Relaxed structures from a DFT study of the aqueous equilibrium [Zn(H2O)6]²⁺ + CH4N2S ⇌ [Zn(CH4N2S)(H2O)5]²⁺ + H2O; ligand, in any protonation state: thiourea

They can include metastable forms and fragments. Learned potentials proposed many of the starting structures.

A dissolved species (1 C, 14 H, 2 N, 5 O, 1 S and 1 Zn atoms, charge +2, singlet), relaxed in B3LYP-D4 in a continuum of water:
24
pbc="F F F"
Zn 0.083 -0.656 0.652
N 0.75 1.24 -3.575
C 0.54 1.085 -2.263
N -0.133 2.025 -1.604
S 1.171 -0.33 -1.496
H 1.233 0.523 -4.107
H 0.442 2.077 -4.064
H -0.239 1.975 -0.588
H -0.481 2.849 -2.091
O -0.214 1.422 1.228
O 1.96 -0.727 1.706
O -1.932 -0.723 -0.093
O 0.18 -2.81 0.489
O -0.761 -1.124 2.593
H -0.215 -3.191 -0.311
H 2.614 -0.051 1.462
H -1.235 -1.972 2.615
H 0.501 1.795 1.77
H -2.611 -0.614 0.593
H 1.072 -3.192 0.545
H 1.86 -0.656 2.67
H -1.388 -0.469 2.938
H -1.036 1.601 1.715
H -2.159 -0.078 -0.783

A dissolved species (1 C, 12 H, 2 N, 4 O, 1 S and 1 Zn atoms, charge +2, singlet), relaxed in B3LYP-D4 in a continuum of water:
21
pbc="F F F"
Zn 0.007 0.384 0.961
N 1.865 -0.891 -2.976
C 1.017 -0.385 -2.079
N -0.291 -0.451 -2.308
S 1.695 0.356 -0.662
H 2.865 -0.896 -2.798
H 1.532 -1.286 -3.853
H -0.957 0.016 -1.689
H -0.644 -0.888 -3.158
O -0.259 2.125 2.04
O -1.691 1.02 -0.226
O -1.142 -1.304 1.303
O 1.27 -0.215 2.584
H -0.01 2.124 2.98
H -1.142 2.528 1.994
H -2.567 0.775 0.118
H -1.74 1.97 -0.426
H -1.649 -1.642 0.545
H -0.657 -2.066 1.661
H 0.867 -0.159 3.467
H 1.63 -1.115 2.522

A dissolved species (1 C, 10 H, 2 N, 3 O, 1 S and 1 Zn atoms, charge +2, singlet), relaxed in B3LYP-D4 in a continuum of water:
18
pbc="F F F"
Zn 0.922 0.728 -0.259
N -1.677 -1.316 0.092
C -1.939 -0.283 0.883
N -2.966 -0.346 1.728
S -1.022 1.2 0.868
H -0.933 -1.29 -0.605
H -2.247 -2.159 0.145
H -3.163 0.415 2.371
H -3.573 -1.164 1.756
O 0.735 -0.807 -1.599
O 1.693 2.222 -1.379
O 2.532 0.144 0.823
H 2.354 -0.429 1.589
H 2.663 2.302 -1.38
H 1.437 -1.481 -1.596
H 0.588 -0.565 -2.53
H 3.245 -0.292 0.323
H 1.349 3.12 -1.229

A dissolved species (1 C, 14 H, 2 N, 5 O, 1 S and 1 Zn atoms, charge +2, singlet), relaxed in B3LYP-D4 in a continuum of water:
24
pbc="F F F"
Zn -0.234 -0.193 0.863
N 0.609 0.815 -2.394
C -0.681 0.493 -2.467
N -1.262 0.421 -3.669
S -1.65 0.168 -1.073
H 1.06 0.962 -1.489
H 1.139 1.013 -3.241
H -2.236 0.149 -3.756
H -0.748 0.645 -4.519
O 0.831 -0.604 2.708
O 0.838 -1.877 0.051
O 1.456 1.087 0.362
O -1.116 1.426 1.98
O -1.755 -1.483 1.692
H 0.84 -1.54 2.967
H 1.763 -0.332 2.697
H 1.02 -1.853 -0.903
H 1.697 -2.044 0.473
H 1.415 1.977 0.749
H 2.329 0.734 0.603
H -0.611 1.677 2.771
H -1.256 2.251 1.488
H -1.647 -2.417 1.448
H -1.799 -1.477 2.663

A dissolved species with 12 outer waters (1 C, 38 H, 2 N, 17 O, 1 S and 1 Zn atoms, charge +2, singlet), relaxed in B3LYP-D4 in a continuum of water:
60
pbc="F F F"
Zn 0.199 0.456 -1.405
N 0.697 3.711 -4.788
C 0.468 3.13 -3.605
N -0.474 3.628 -2.81
S 1.419 1.753 -3.161
H 1.389 3.328 -5.423
H 0.184 4.542 -5.076
H -0.619 3.235 -1.874
H -1.021 4.437 -3.099
O -0.477 2.24 -0.345
O 2.026 0.23 -0.213
O -1.7 0.409 -2.348
O 0.647 -1.366 -2.404
O -0.634 -0.59 0.334
H -0.175 -1.886 -2.566
H 2.636 0.993 -0.332
H -1.608 -0.689 0.456
H 0.168 2.618 0.313
H -1.926 -0.527 -2.555
H 1.269 -1.934 -1.896
H 1.752 0.276 0.741
H -0.278 -0.152 1.144
H -1.292 2.054 0.146
H -2.436 0.736 -1.769
O -1.88 -2.319 -2.767
H -2.187 -2.795 -3.552
H -2.126 -2.873 -1.985
O 0.167 -3.166 0.674
H -0.095 -2.216 0.575
H 1.015 -3.207 0.186
O 0.735 -3.349 3.365
H 1.379 -4.065 3.473
H 0.553 -3.312 2.393
O 3.283 2.649 -0.604
H 4.224 2.873 -0.681
H 2.904 2.759 -1.5
O 1.601 -0.913 4.359
H 1.017 -0.708 5.123
H 1.307 -1.798 4.034
O -3.768 1.083 -0.728
H -3.697 0.267 -0.183
H -3.629 1.816 -0.109
O 2.512 -2.453 -0.7
H 2.588 -1.504 -0.45
H 3.392 -2.732 -0.994
O 1.395 3.177 1.345
H 1.332 4.102 1.625
H 2.166 3.129 0.733
O 0.909 0.544 2.215
H 1.193 0.095 3.057
H 1.073 1.504 2.283
O -2.32 -3.616 -0.417
H -1.407 -3.655 -0.038
H -2.694 -4.505 -0.329
O -3.276 -1.266 0.643
H -3.08 -2.171 0.299
H -3.544 -1.385 1.567
O -0.024 -0.254 6.546
H -0.705 -0.927 6.706
H -0.526 0.558 6.372

A dissolved species with 12 outer waters (1 C, 36 H, 2 N, 16 O, 1 S and 1 Zn atoms, charge +2, singlet), relaxed in B3LYP-D4 in a continuum of water:
57
pbc="F F F"
Zn 1.372 1.031 0.465
N 2.364 -0.513 -3.445
C 1.666 0.214 -2.573
N 0.351 0.091 -2.506
S 2.537 1.347 -1.563
H 3.376 -0.447 -3.481
H 1.896 -1.139 -4.099
H -0.174 0.632 -1.814
H -0.146 -0.674 -2.983
O 1.198 2.641 1.747
O -0.669 1.39 -0.155
O 0.822 -0.914 0.713
O 3.016 0.536 1.816
H 1.142 2.307 2.672
H 0.391 3.184 1.566
H -1.337 0.818 0.304
H -0.918 2.319 0.067
H 0.1 -1.332 0.17
H 1.51 -1.621 0.854
H 2.636 0.581 2.725
H 3.338 -0.373 1.711
O 0.01 5.706 -0.975
H -0.614 6.332 -1.375
H 0.221 5.055 -1.69
O -0.144 -4.159 1.158
H -0.379 -5.054 0.873
H -0.608 -3.543 0.539
O -0.971 3.932 0.79
H -1.739 4.255 1.284
H -0.691 4.665 0.177
O 0.603 3.771 -2.827
H -0.199 3.269 -3.043
H 1.193 3.113 -2.405
O -0.557 -0.724 3.114
H -0.009 -0.829 2.302
H -0.642 -1.648 3.458
O -2.429 -0.234 1.146
H -3.308 0.092 1.391
H -1.943 -0.399 1.99
O -3.808 -1.253 -4.161
H -4.366 -0.866 -3.467
H -3.716 -0.546 -4.82
O 2.37 -3.025 1.199
H 2.937 -3.319 0.469
H 1.571 -3.604 1.16
O -1.229 -2.187 -0.418
H -1.358 -2.166 -1.397
H -1.898 -1.595 -0.015
O 1.368 1.038 3.965
H 0.638 0.379 3.855
H 1.486 1.169 4.917
O -0.778 -3.393 3.746
H -0.55 -3.737 2.85
H -0.079 -3.726 4.329
O -1.4 -2.099 -3.163
H -1.184 -2.934 -3.605
H -2.268 -1.811 -3.541
